Relaxed point defects in Mg2InSbN4 (Pmn21)

Each is one defect in a periodic cell, named by the atoms that it adds and removes. Nearby atoms may have rearranged, and its site needn't be the most stable one. Unless it was free, the lattice is the bulk crystal's, which may come from another functional.

Ni in place of one Mg atom (In8Mg15N32NiSb8, atomic moments summing to 1.8 μB), loosely relaxed in r2SCAN:
64
Lattice="6.8313 5.9434 -5.4865 6.8313 -5.9434 -5.4865 -6.8313 5.9434 -5.4865" pbc="T T T"
Mg 5.119 4.956 -13.719
N 3.419 3.884 -13.16
N 5.034 6.935 -13.073
N 6.835 4.038 -12.997
Ni 1.684 0.96 -10.963
Mg 5.109 0.987 -10.983
Mg 8.534 0.995 -10.975
Mg 11.98 0.985 -10.983
In 3.401 3.951 -10.985
Sb 6.828 3.991 -10.996
Mg 1.702 6.945 -10.981
Mg 5.129 6.939 -10.973
N 0.075 2.042 -10.445
N 6.816 2.071 -10.417
N -0.005 8.012 -10.417
N 3.345 1.894 -10.292
N 10.263 1.916 -10.26
N 1.613 4.974 -10.325
N 5.212 4.958 -10.326
N 3.414 7.862 -10.255
In 0.013 1.984 -8.252
Sb 3.391 1.953 -8.275
Sb 10.254 1.967 -8.26
Sb 3.413 7.906 -8.255
Mg 1.712 -0.984 -8.237
Mg 5.118 -0.989 -8.234
Mg 8.549 -0.986 -8.24
In 6.825 1.992 -8.239
Mg -1.712 4.954 -8.236
Mg 1.712 4.956 -8.232
Mg 5.113 4.952 -8.235
In 0 7.938 -8.236
N 3.413 -2.062 -7.674
N -3.415 3.882 -7.67
N 3.411 3.867 -7.678
N 1.801 0.979 -7.563
N 5.012 0.99 -7.594
N 8.639 0.992 -7.59
N -1.801 6.93 -7.581
N 1.804 6.931 -7.58
N 5.025 6.931 -7.583
N 6.836 -1.9 -7.517
N -0.001 4.026 -7.517
N 6.824 4.032 -7.514
In 3.414 -1.982 -5.494
Sb 6.849 -1.962 -5.519
Mg 1.697 0.992 -5.482
Mg 5.12 0.991 -5.489
In 3.412 3.941 -5.495
In -3.412 3.963 -5.495
Sb 0 3.981 -5.516
Sb 6.822 3.986 -5.517
N 0 2.069 -4.914
N -5.225 4.981 -4.855
N 1.608 -0.981 -4.817
N 5.228 -0.992 -4.842
N -1.608 4.962 -4.838
N 1.611 4.959 -4.846
N 5.212 4.957 -4.839
N 3.405 1.902 -4.748
Mg 1.71 -0.983 -2.716
In 0.007 1.993 -2.73
Sb 3.409 1.961 -2.746
N 1.802 0.996 -2.012

Ni in place of one Mg atom (In8Mg15N32NiSb8, charge +2, atomic moments summing to 1.8 μB), loosely relaxed in r2SCAN:
64
Lattice="6.8313 5.9434 -5.4865 6.8313 -5.9434 -5.4865 -6.8313 5.9434 -5.4865" pbc="T T T"
Mg 5.117 4.956 -13.721
N 3.418 3.877 -13.158
N 5.019 6.929 -13.069
N 6.835 4.046 -13.004
Ni 1.685 1.008 -10.999
Mg 5.123 0.957 -10.997
Mg 8.535 0.992 -10.977
Mg 11.955 0.957 -10.989
In 3.404 3.983 -11.001
Sb 6.829 3.992 -11.002
Mg 5.113 6.938 -10.967
Mg 1.705 6.958 -10.985
N 0.152 1.997 -10.419
N 6.797 2.073 -10.418
N 0.013 8.053 -10.416
N 3.257 1.852 -10.321
N 10.274 1.926 -10.257
N 5.201 4.945 -10.328
N 1.622 4.973 -10.323
N 3.404 7.888 -10.255
Mg 8.552 -0.985 -8.251
Sb 10.242 1.97 -8.254
Sb 3.41 7.917 -8.254
Mg 1.708 -0.971 -8.226
Mg 5.12 -0.999 -8.231
Sb 3.37 1.943 -8.236
In -0.003 1.967 -8.19
In 6.827 1.998 -8.246
Mg -1.704 4.942 -8.235
Mg 1.707 4.959 -8.225
Mg 5.104 4.951 -8.239
Sb -3.379 7.91 -8.231
In 0.019 7.946 -8.231
N 3.405 -2.051 -7.683
N -3.412 3.884 -7.663
N 3.405 3.857 -7.689
N 5.008 0.993 -7.61
N 8.629 0.989 -7.593
N -1.781 6.921 -7.584
N 1.811 6.931 -7.578
N 5.026 6.932 -7.582
N 6.848 -1.927 -7.517
N 1.79 0.972 -7.545
N 0.002 4.011 -7.516
N 6.821 4.041 -7.523
In 3.409 -1.98 -5.503
Sb 6.87 -1.95 -5.53
Mg 1.697 0.978 -5.468
Mg 5.139 0.99 -5.482
In 3.398 3.93 -5.494
In -3.4 3.975 -5.501
Sb 0.002 3.979 -5.512
Sb 6.802 4.015 -5.538
N 0.003 2.057 -4.912
N 1.614 4.954 -4.852
N -5.23 5.109 -4.898
N 1.605 -0.986 -4.807
N 5.247 -1.017 -4.845
N -1.603 4.957 -4.83
N 5.195 4.951 -4.839
N 3.408 1.883 -4.737
In -0.014 1.989 -2.751
Mg 1.717 -1.009 -2.717
N 1.831 0.988 -1.954

Ni in place of one Mg atom (In8Mg15N32NiSb8, charge +4), relaxed in r2SCAN:
64
Lattice="6.8313 5.9434 -5.4865 6.8313 -5.9434 -5.4865 -6.8313 5.9434 -5.4865" pbc="T T T"
Mg 5.11 4.959 -13.715
N 3.403 3.874 -13.149
N 5.014 6.932 -13.083
N 6.827 4.044 -13.008
Mg 5.138 0.937 -11.003
Mg 11.921 0.94 -11.002
Ni 1.68 0.99 -11.019
Mg 8.525 0.99 -10.978
In 3.398 3.991 -11.004
Sb 6.821 3.987 -11.003
Mg 5.103 6.932 -10.974
Mg 1.701 6.957 -10.986
N 0.198 1.937 -10.461
N 6.782 2.072 -10.414
N 0.007 8.063 -10.407
N 3.205 1.797 -10.34
N 10.266 1.929 -10.258
N 5.189 4.936 -10.332
N 1.622 4.954 -10.322
N 3.394 7.893 -10.257
Mg 8.545 -0.981 -8.262
Sb 10.228 1.97 -8.256
Sb 3.39 7.912 -8.254
Mg 1.707 -0.976 -8.195
Mg 5.113 -1.006 -8.236
Sb 3.362 1.923 -8.212
In -0.005 1.955 -8.176
In 6.822 1.992 -8.246
Mg -1.704 4.927 -8.244
Mg 1.696 4.953 -8.222
Mg 5.087 4.95 -8.248
Sb -3.355 7.924 -8.23
In 0.013 7.945 -8.224
N 3.398 -2.054 -7.692
N 3.397 3.84 -7.699
N -3.42 3.888 -7.66
N 5.004 0.985 -7.608
N 8.619 0.991 -7.589
N -1.789 6.906 -7.587
N 1.794 6.928 -7.579
N 5.004 6.924 -7.586
N 6.846 -1.936 -7.531
N 1.777 0.964 -7.542
N -0.004 3.996 -7.527
N 6.808 4.046 -7.526
Sb 6.877 -1.942 -5.555
Sb 6.756 4.006 -5.553
In 3.396 -1.986 -5.512
Mg 1.681 0.967 -5.465
Mg 5.138 0.969 -5.48
In 3.38 3.921 -5.498
In -3.362 3.959 -5.513
Sb 0.003 3.97 -5.521
N 5.246 -1.045 -4.853
N -0.004 2.047 -4.92
N 1.612 4.947 -4.86
N -5.23 5.183 -4.925
N 1.597 -0.988 -4.805
N 5.172 4.946 -4.833
N -1.596 4.951 -4.831
N 3.394 1.865 -4.728
In -0.07 1.996 -2.776
Mg 1.704 -1.03 -2.724
N 1.793 1.021 -1.889

Ni in place of one Mg atom (In8Mg15N32NiSb8, charge -2, atomic moments summing to 1.8 μB), loosely relaxed in r2SCAN:
64
Lattice="6.8313 5.9434 -5.4865 6.8313 -5.9434 -5.4865 -6.8313 5.9434 -5.4865" pbc="T T T"
Mg 5.114 4.954 -13.715
N 3.416 3.875 -13.162
N 5.031 6.926 -13.063
N 6.836 4.04 -13.008
Ni 1.74 0.975 -10.978
Mg 5.132 0.987 -10.98
Mg 8.535 0.991 -10.975
Mg 11.964 0.979 -10.984
In 3.409 3.96 -10.983
Sb 6.832 4 -10.998
Mg 1.697 6.939 -10.977
Mg 5.127 6.943 -10.972
N 0.015 2.033 -10.451
N 6.834 2.076 -10.423
N -0.005 8.021 -10.425
N 3.42 1.905 -10.277
N 10.25 1.915 -10.262
N 1.612 4.967 -10.319
N 5.217 4.97 -10.323
N 3.408 7.871 -10.266
In 0.009 1.974 -8.264
Sb 3.413 1.951 -8.263
Sb 10.249 1.956 -8.255
Sb 3.41 7.901 -8.26
Mg 1.71 -0.973 -8.248
Mg 5.12 -0.992 -8.229
Mg 8.543 -0.991 -8.232
In 6.829 1.987 -8.238
Mg -1.712 4.952 -8.235
Mg 1.709 4.953 -8.232
Mg 5.109 4.955 -8.237
In 0 7.935 -8.241
N 3.407 -2.062 -7.686
N -3.418 3.879 -7.679
N 3.411 3.872 -7.678
N 1.804 0.983 -7.566
N 5.026 0.979 -7.575
N 8.634 0.982 -7.579
N -1.794 6.923 -7.575
N 1.799 6.925 -7.578
N 5.018 6.923 -7.581
N 6.833 -1.911 -7.515
N -0.003 4.022 -7.521
N 6.82 4.034 -7.523
In 3.41 -1.979 -5.496
Sb 6.835 -1.964 -5.51
Mg 1.698 0.993 -5.486
Mg 5.124 0.991 -5.483
In 3.407 3.945 -5.491
In -3.423 3.984 -5.498
Sb -0.002 3.983 -5.512
Sb 6.82 4.006 -5.519
N 0 2.067 -4.917
N -5.23 5.018 -4.863
N 1.611 -0.973 -4.818
N 5.215 -0.982 -4.835
N 3.406 1.903 -4.755
N -1.61 4.966 -4.83
N 1.609 4.964 -4.834
N 5.201 4.961 -4.83
Mg 1.707 -0.986 -2.723
Sb 3.412 1.946 -2.746
In 0.004 1.977 -2.723
N 1.798 0.972 -2.023

Ni in place of one Mg atom (In8Mg15N32NiSb8, charge -1, atomic moments summing to 1.2 μB), loosely relaxed in r2SCAN:
64
Lattice="6.8313 5.9434 -5.4865 6.8313 -5.9434 -5.4865 -6.8313 5.9434 -5.4865" pbc="T T T"
Mg 5.104 4.96 -13.713
N 3.407 3.883 -13.156
N 5.021 6.937 -13.064
N 6.825 4.045 -13.002
Ni 1.736 0.968 -10.971
Mg 5.119 0.997 -10.977
Mg 8.528 0.998 -10.971
Mg 11.966 0.986 -10.981
In 3.402 3.968 -10.98
Sb 6.824 4.002 -10.996
Mg 1.688 6.946 -10.975
Mg 5.119 6.952 -10.97
N 0.033 2.03 -10.445
N 6.825 2.081 -10.417
N -0.017 8.021 -10.418
N 3.412 1.923 -10.267
N 10.248 1.92 -10.258
N 1.604 4.973 -10.318
N 5.212 4.977 -10.324
N 3.398 7.878 -10.26
In 0.003 1.982 -8.259
Sb 3.4 1.963 -8.26
Sb 10.24 1.967 -8.255
Sb 3.4 7.911 -8.257
Mg 1.699 -0.968 -8.248
Mg 5.111 -0.986 -8.227
Mg 8.534 -0.985 -8.228
In 6.82 1.994 -8.236
Mg -1.723 4.956 -8.233
Mg 1.7 4.959 -8.228
Mg 5.101 4.962 -8.235
In -0.011 7.941 -8.237
N 3.396 -2.055 -7.682
N -3.429 3.886 -7.672
N 3.402 3.88 -7.669
N 1.797 0.989 -7.565
N 5.013 0.989 -7.578
N 8.627 0.991 -7.58
N -1.807 6.93 -7.575
N 1.791 6.934 -7.576
N 5.009 6.933 -7.581
N 6.824 -1.906 -7.511
N -0.012 4.027 -7.517
N 6.809 4.038 -7.519
In 3.402 -1.977 -5.495
Sb 6.836 -1.967 -5.509
Mg 1.688 0.999 -5.484
Mg 5.113 0.991 -5.481
In 3.395 3.948 -5.487
In -3.437 3.988 -5.494
Sb -0.012 3.987 -5.511
Sb 6.802 4 -5.519
N -0.009 2.073 -4.912
N -5.257 5.02 -4.868
N 1.602 -0.971 -4.817
N 5.212 -0.988 -4.835
N -1.621 4.969 -4.832
N 1.597 4.967 -4.834
N 5.191 4.963 -4.83
N 3.397 1.906 -4.746
Mg 1.696 -0.98 -2.719
In -0.002 1.984 -2.722
Sb 3.401 1.958 -2.74
N 1.792 0.983 -2.013

Ni in place of one Mg atom (In8Mg15N32NiSb8, charge +3, atomic moments summing to 1 μB), loosely relaxed in r2SCAN:
64
Lattice="6.8313 5.9434 -5.4865 6.8313 -5.9434 -5.4865 -6.8313 5.9434 -5.4865" pbc="T T T"
Mg 5.125 4.964 -13.714
N 3.422 3.891 -13.149
N 5.031 6.941 -13.079
N 6.843 4.051 -13.002
Ni 1.686 0.995 -11.004
Mg 5.132 0.956 -10.995
Mg 8.539 0.998 -10.974
Mg 11.952 0.95 -10.996
In 3.407 3.994 -10.994
Sb 6.831 3.997 -10.997
Mg 5.118 6.941 -10.968
Mg 1.711 6.963 -10.984
N 0.192 1.982 -10.455
N 6.796 2.078 -10.412
N 0.014 8.052 -10.409
N 3.233 1.843 -10.33
N 10.283 1.935 -10.257
N 5.203 4.949 -10.327
N 1.629 4.977 -10.318
N 3.407 7.894 -10.254
Mg 8.559 -0.973 -8.254
Sb 10.246 1.979 -8.254
Sb 3.408 7.918 -8.252
Mg 1.718 -0.972 -8.214
Mg 5.124 -0.994 -8.232
Sb 3.375 1.942 -8.226
In 0.01 1.971 -8.186
In 6.833 1.999 -8.241
Mg -1.698 4.944 -8.236
Mg 1.709 4.966 -8.221
Mg 5.105 4.956 -8.238
Sb -3.367 7.932 -8.215
In 0.023 7.95 -8.225
N 3.41 -2.048 -7.685
N -3.408 3.894 -7.658
N 3.407 3.855 -7.689
N 5.011 0.995 -7.605
N 8.636 0.998 -7.592
N -1.783 6.923 -7.58
N 1.809 6.936 -7.575
N 5.024 6.934 -7.582
N 6.854 -1.914 -7.527
N 1.792 0.973 -7.544
N 0.007 4.012 -7.52
N 6.822 4.045 -7.52
In 3.413 -1.976 -5.505
Sb 6.887 -1.934 -5.545
Mg 1.695 0.978 -5.463
Mg 5.141 0.984 -5.473
In 3.398 3.93 -5.489
In -3.377 3.97 -5.502
Sb 0.013 3.981 -5.513
Sb 6.794 4.006 -5.538
N 0.006 2.061 -4.912
N 1.622 4.958 -4.855
N -5.225 5.134 -4.917
N 1.61 -0.98 -4.8
N 5.256 -1.028 -4.846
N 5.195 4.95 -4.834
N -1.594 4.96 -4.832
N 3.401 1.878 -4.719
In -0.038 2.007 -2.759
Mg 1.716 -1.012 -2.708
N 1.807 1.016 -1.912

Ni in place of one Mg atom (In20Mg39N80NiSb20, charge +1, atomic moments summing to 2.6 μB), relaxed in r2SCAN:
160
Lattice="-13.6626 0 0 -6.8313 -5.9434 10.9729 -6.8313 11.8867 5.4865" pbc="T T T"
Mg -8.541 -1.001 2.748
Sb -10.272 1.944 2.732
In -6.831 1.995 2.746
Sb -3.414 1.962 2.721
Mg -5.119 4.953 2.749
Mg -15.384 -0.997 2.755
Mg -11.949 -0.973 2.758
Mg -5.117 -0.996 2.751
In -13.658 1.975 2.767
Mg -15.374 4.944 2.752
Mg -11.951 4.953 2.75
Mg -8.542 4.951 2.75
N -10.249 3.862 3.284
N -3.416 3.874 3.305
N -15.465 0.982 3.391
N -11.865 0.98 3.428
N -8.648 0.983 3.375
N -5.025 0.984 3.392
N -15.466 6.924 3.392
N -11.854 6.926 3.393
N -8.629 6.929 3.397
N -5.026 6.932 3.395
N -13.66 4.02 3.458
N -6.831 4.032 3.466
In -17.081 -2.003 5.49
Sb -13.663 -1.96 5.461
In -10.248 -1.989 5.482
Sb -6.828 -1.967 5.465
Mg -15.368 0.989 5.493
Mg -11.963 0.991 5.518
Mg -8.533 0.991 5.484
Mg -5.129 0.99 5.489
In -17.079 3.956 5.487
Sb -13.662 3.984 5.463
In -10.241 3.955 5.484
Sb -6.827 3.989 5.465
Mg -18.787 6.945 5.486
Mg -15.366 6.942 5.486
Mg -11.956 6.934 5.486
Mg -8.52 6.949 5.489
In -17.061 9.913 5.477
Sb -13.658 9.926 5.462
In -10.255 9.894 5.481
Sb -6.844 9.958 5.452
N -13.668 2.07 6.05
N -6.832 2.07 6.041
N -13.659 8.012 6.044
N -15.278 -0.992 6.136
N -12.053 -0.99 6.142
N -8.438 -0.987 6.133
N -5.218 -0.989 6.137
N -18.882 4.97 6.138
N -15.272 4.965 6.135
N -12.048 4.957 6.13
N -8.439 4.969 6.135
N -6.809 8.054 6.054
N -15.268 10.903 6.145
N -12.051 10.903 6.145
N -8.45 10.907 6.148
N -18.878 11.02 6.103
N -17.081 1.912 6.206
N -10.242 1.913 6.208
N -17.083 7.881 6.204
N -10.24 7.856 6.207
Sb -17.065 -3.982 8.236
In -13.655 -3.955 8.222
Sb -10.248 -3.983 8.206
In -6.845 -3.958 8.227
Mg -18.775 -0.988 8.223
Mg -15.368 -0.988 8.229
Mg -11.947 -0.993 8.234
Mg -8.543 -0.991 8.226
Sb -17.077 1.959 8.206
In -13.663 1.994 8.232
Sb -10.241 1.957 8.21
In -6.83 1.989 8.224
Mg -11.946 4.946 8.226
Mg -18.78 4.951 8.233
Mg -15.375 4.953 8.232
Mg -8.544 4.951 8.233
In -20.494 7.937 8.238
Sb -17.081 7.91 8.205
In -13.66 7.93 8.22
Sb -10.245 7.9 8.205
N -17.074 -2.068 8.798
N -10.242 -2.069 8.79
N -17.076 3.874 8.787
N -10.245 3.872 8.792
N -17.087 9.827 8.782
N -10.249 9.811 8.801
N -6.821 -1.92 8.946
N -18.688 0.98 8.881
N -15.466 0.982 8.883
N -11.856 0.983 8.879
N -8.632 0.978 8.885
N -20.493 4.03 8.949
N -18.688 6.93 8.879
N -15.47 6.933 8.878
N -11.856 6.923 8.875
N -8.635 6.928 8.887
N -20.49 9.983 8.944
N -13.662 -1.916 8.953
N -13.659 4.038 8.956
N -13.662 9.969 8.955
Sb -20.466 -1.966 10.937
Sb -20.495 3.978 10.948
Mg -15.371 -4.974 10.971
Mg -11.961 -4.953 10.98
Mg -8.532 -4.97 10.968
Ni -18.804 -4.944 10.967
In -17.08 -1.985 10.967
Sb -13.664 -1.967 10.95
In -10.25 -1.993 10.964
Mg -18.787 0.997 10.974
Mg -15.365 0.989 10.976
Mg -11.96 0.99 10.973
Mg -8.525 0.978 10.979
In -10.248 3.948 10.971
In -17.08 3.951 10.965
Sb -13.661 3.987 10.955
Mg -22.204 6.926 10.983
Mg -18.795 6.93 10.973
Mg -15.368 6.932 10.972
Mg -11.965 6.923 10.961
N -20.4 -3.934 11.515
N -13.684 -3.881 11.538
N -20.492 2.062 11.535
N -13.661 2.069 11.534
N -20.501 8.01 11.53
N -13.656 8.001 11.545
N -22.082 -1.023 11.627
N -18.873 -0.991 11.626
N -15.283 -1 11.628
N -12.054 -0.99 11.626
N -22.106 4.952 11.626
N -18.885 4.955 11.625
N -15.276 4.959 11.622
N -12.05 4.963 11.646
N -17.176 -4.089 11.66
N -10.23 -4.032 11.693
N -17.076 1.909 11.696
N -10.242 1.901 11.695
N -23.931 7.834 11.731
N -17.08 7.854 11.693
Sb -23.908 1.958 13.693
In -20.491 1.991 13.712
Sb -17.075 1.959 13.693
In -13.66 1.991 13.709
Mg -22.203 4.946 13.713
Mg -11.948 4.942 13.736
Mg -18.78 4.95 13.717
Mg -15.384 4.953 13.708
N -23.909 3.878 14.282
N -17.077 3.875 14.278
N -20.493 4.033 14.439
N -13.667 4.043 14.435
N -22.293 6.921 14.376
N -18.686 6.927 14.373
N -15.467 6.925 14.373
N -25.525 6.933 14.48

Ni in place of one Mg atom (In8Mg15N32NiSb8, charge +1, atomic moments summing to 2.6 μB), relaxed in HSE06:
64
Lattice="6.8313 5.9434 -5.4865 6.8313 -5.9434 -5.4865 -6.8313 5.9434 -5.4865" pbc="T T T"
Mg 5.115 4.955 -13.716
N 3.414 3.864 -13.146
N 5.021 6.944 -13.082
N 6.834 4.036 -12.989
Ni 1.691 1.006 -10.991
Mg 5.126 0.973 -10.985
Mg 8.534 0.996 -10.973
Mg 11.956 0.978 -10.986
In 3.409 3.955 -10.988
Sb 6.831 3.989 -10.998
Mg 5.117 6.941 -10.973
Mg 1.707 6.951 -10.981
N 0.097 2.027 -10.439
N 6.809 2.086 -10.411
N 0.014 8.063 -10.407
N 3.316 1.858 -10.278
N 5.207 4.938 -10.337
N 1.618 4.951 -10.332
N 10.263 1.93 -10.245
N 3.406 7.891 -10.244
Sb 10.244 1.974 -8.257
Sb 3.408 7.916 -8.255
Mg 1.71 -0.977 -8.23
Mg 5.122 -0.997 -8.233
Mg 8.547 -0.987 -8.246
Sb 3.39 1.939 -8.245
In 0.002 1.976 -8.221
In 6.828 2.003 -8.241
Mg -1.704 4.941 -8.234
Mg 1.71 4.951 -8.226
Mg 5.107 4.95 -8.238
Sb -3.398 7.91 -8.229
In 0.008 7.948 -8.23
N 3.408 -2.067 -7.673
N 3.411 3.842 -7.683
N -3.418 3.875 -7.66
N 1.797 0.985 -7.567
N 5.015 0.997 -7.6
N 8.636 1.001 -7.598
N -1.797 6.931 -7.59
N 1.807 6.94 -7.59
N 5.016 6.939 -7.593
N 6.841 -1.926 -7.508
N 0.002 4.005 -7.507
N 6.824 4.037 -7.505
In 3.408 -1.989 -5.499
Sb 6.863 -1.96 -5.531
Mg 1.696 0.985 -5.481
Mg 5.138 0.991 -5.48
In 3.407 3.926 -5.497
In -3.401 3.97 -5.499
Sb 0.003 3.974 -5.515
Sb 6.811 4.013 -5.528
N 5.246 -1.025 -4.851
N 0.002 2.071 -4.911
N 1.613 4.941 -4.859
N -5.23 5.074 -4.893
N 1.603 -0.991 -4.823
N -1.598 4.948 -4.844
N 5.204 4.948 -4.846
N 3.405 1.892 -4.725
In -0.019 1.995 -2.751
Mg 1.711 -0.996 -2.725
N 1.807 1.01 -1.991

Ni in place of one Mg atom (In8Mg15N32NiSb8, atomic moments summing to 1.9 μB), loosely relaxed in HSE06:
64
Lattice="6.8313 5.9434 -5.4865 6.8313 -5.9434 -5.4865 -6.8313 5.9434 -5.4865" pbc="T T T"
Mg 5.12 4.954 -13.717
N 3.418 3.874 -13.152
N 5.026 6.945 -13.081
N 6.834 4.028 -12.985
Ni 1.688 0.976 -10.97
Mg 5.11 0.99 -10.979
Mg 8.535 0.995 -10.974
Mg 11.974 0.986 -10.98
In 3.406 3.948 -10.985
Sb 6.829 3.987 -10.996
Mg 1.701 6.944 -10.978
Mg 5.127 6.939 -10.973
N 0.05 2.073 -10.433
N 6.82 2.081 -10.412
N -0.007 8.025 -10.411
N 3.363 1.913 -10.267
N 5.217 4.948 -10.334
N 1.613 4.961 -10.33
N 10.259 1.922 -10.246
N 3.413 7.868 -10.244
In 0.006 1.991 -8.252
Sb 3.403 1.958 -8.268
Sb 10.246 1.968 -8.257
Sb 3.417 7.909 -8.256
Mg 1.71 -0.987 -8.234
Mg 5.12 -0.993 -8.233
Mg 8.544 -0.989 -8.237
In 6.826 1.997 -8.242
Mg 5.114 4.95 -8.234
Mg -1.709 4.951 -8.232
Mg 1.711 4.955 -8.229
In -0.002 7.942 -8.238
N 3.413 -2.075 -7.669
N -3.416 3.87 -7.668
N 3.411 3.858 -7.669
N 1.804 0.995 -7.582
N 5.016 0.997 -7.599
N 8.636 1 -7.595
N -1.806 6.939 -7.588
N 1.807 6.944 -7.589
N 5.023 6.939 -7.59
N 6.834 -1.913 -7.504
N 0.001 4.017 -7.501
N 6.826 4.024 -7.502
In 3.413 -1.991 -5.497
Sb 6.847 -1.954 -5.518
Mg 1.7 0.993 -5.489
Mg 5.12 0.989 -5.486
In 3.412 3.935 -5.494
In -3.413 3.953 -5.499
Sb 0 3.98 -5.512
Sb 6.828 3.984 -5.517
N 0.001 2.079 -4.915
N 1.611 4.947 -4.852
N -5.224 4.955 -4.856
N 1.607 -0.992 -4.834
N 5.227 -1.006 -4.847
N -1.609 4.949 -4.847
N 5.217 4.944 -4.847
N 3.406 1.908 -4.736
Mg 1.708 -0.985 -2.724
In 0.002 1.997 -2.739
Sb 3.413 1.969 -2.746
N 1.804 1.01 -2.05

Ni in place of one Mg atom (In8Mg15N32NiSb8, charge +2, atomic moments summing to 1.8 μB), loosely relaxed in HSE06:
64
Lattice="6.8313 5.9434 -5.4865 6.8313 -5.9434 -5.4865 -6.8313 5.9434 -5.4865" pbc="T T T"
Mg 5.12 4.953 -13.72
N 3.416 3.871 -13.149
N 5.021 6.941 -13.081
N 6.836 4.035 -12.99
Ni 1.688 0.996 -11.005
Mg 5.124 0.957 -10.997
Mg 8.535 0.99 -10.976
Mg 11.951 0.959 -10.989
In 3.407 3.971 -10.999
Sb 6.825 3.992 -11.003
Mg 5.113 6.938 -10.969
Mg 1.708 6.959 -10.984
N 0.152 2.025 -10.427
N 6.798 2.085 -10.407
N 0.016 8.062 -10.408
N 3.264 1.858 -10.287
N 5.202 4.934 -10.333
N 1.626 4.959 -10.33
N 10.273 1.936 -10.242
N 3.406 7.893 -10.243
Mg 8.548 -0.985 -8.251
Sb 3.41 7.918 -8.255
Mg 1.708 -0.979 -8.225
Mg 5.118 -0.999 -8.236
Sb 3.374 1.946 -8.231
In -0.001 1.975 -8.198
In 6.826 2.004 -8.239
Sb 10.243 1.975 -8.247
Mg -1.702 4.942 -8.234
Mg 1.707 4.958 -8.222
Mg 5.105 4.952 -8.237
Sb -3.392 7.918 -8.226
In 0.013 7.95 -8.234
N 3.408 -2.065 -7.675
N 3.406 3.847 -7.68
N -3.415 3.877 -7.663
N 1.791 0.981 -7.558
N 5.008 1 -7.614
N 8.632 1.001 -7.601
N -1.792 6.933 -7.591
N 1.81 6.943 -7.586
N 5.023 6.944 -7.588
N 6.844 -1.932 -7.509
N 0.003 4.003 -7.506
N 6.821 4.035 -7.509
In 3.409 -1.984 -5.506
Sb 6.873 -1.946 -5.535
Mg 1.696 0.977 -5.471
Mg 5.137 0.991 -5.478
In 3.403 3.925 -5.49
In -3.397 3.964 -5.505
Sb 0.004 3.975 -5.514
Sb 6.811 4.009 -5.533
N 5.249 -1.031 -4.852
N 0.003 2.07 -4.915
N 1.614 4.942 -4.859
N -5.227 5.083 -4.902
N 1.603 -0.999 -4.82
N -1.6 4.946 -4.843
N 5.204 4.944 -4.848
N 3.405 1.89 -4.722
In -0.021 1.999 -2.762
Mg 1.711 -1.005 -2.722
N 1.816 1.007 -1.977

Ni in place of one Mg atom (In8Mg15N32NiSb8, charge +4), relaxed in HSE06:
64
Lattice="6.8313 5.9434 -5.4865 6.8313 -5.9434 -5.4865 -6.8313 5.9434 -5.4865" pbc="T T T"
Mg 5.119 4.959 -13.716
N 3.405 3.865 -13.143
N 5.013 6.939 -13.091
N 6.828 4.038 -12.994
Mg 5.154 0.928 -11.01
Mg 11.902 0.931 -11.012
Ni 1.678 0.997 -11.013
Mg 8.525 0.995 -10.981
In 3.398 4.015 -11.012
Sb 6.818 3.983 -11.001
Mg 5.104 6.932 -10.972
Mg 1.703 6.976 -10.993
N 0.231 1.943 -10.469
N 6.776 2.082 -10.412
N 0.014 8.091 -10.4
N 3.173 1.791 -10.334
N 10.269 1.932 -10.252
N 5.19 4.924 -10.339
N 1.621 4.953 -10.335
N 3.394 7.902 -10.248
Mg 8.546 -0.978 -8.27
In 6.823 1.992 -8.256
Sb 10.232 1.964 -8.266
Mg 5.084 4.948 -8.253
Sb 3.385 7.913 -8.258
Mg 1.709 -0.978 -8.168
Mg 5.105 -1.004 -8.241
Sb 3.353 1.922 -8.2
Mg -1.701 4.919 -8.243
Mg 1.693 4.952 -8.223
Sb -3.347 7.927 -8.215
In 0.023 7.955 -8.222
In -0.005 1.956 -8.147
N 3.398 -2.068 -7.684
N 3.394 3.825 -7.696
N -3.42 3.87 -7.663
N 4.995 0.995 -7.617
N 8.622 0.999 -7.603
N -1.786 6.913 -7.595
N 1.796 6.933 -7.592
N 4.997 6.932 -7.597
N 6.846 -1.936 -7.527
N 1.777 0.969 -7.538
N -0.002 3.987 -7.514
N 6.805 4.038 -7.521
Sb 6.886 -1.933 -5.565
Sb 6.748 4.011 -5.563
In 3.399 -1.998 -5.511
Mg 5.136 0.973 -5.471
In -3.339 3.94 -5.531
In 3.372 3.918 -5.492
Sb 0.01 3.97 -5.519
Mg 1.677 0.96 -5.448
N 5.258 -1.064 -4.859
N -0.002 2.06 -4.912
N 1.611 4.942 -4.871
N -5.233 5.208 -4.945
N 1.594 -1.005 -4.813
N -1.592 4.94 -4.843
N 5.172 4.938 -4.845
N 3.386 1.869 -4.7
In -0.095 2.013 -2.779
Mg 1.704 -1.057 -2.73
N 1.795 1.029 -1.857
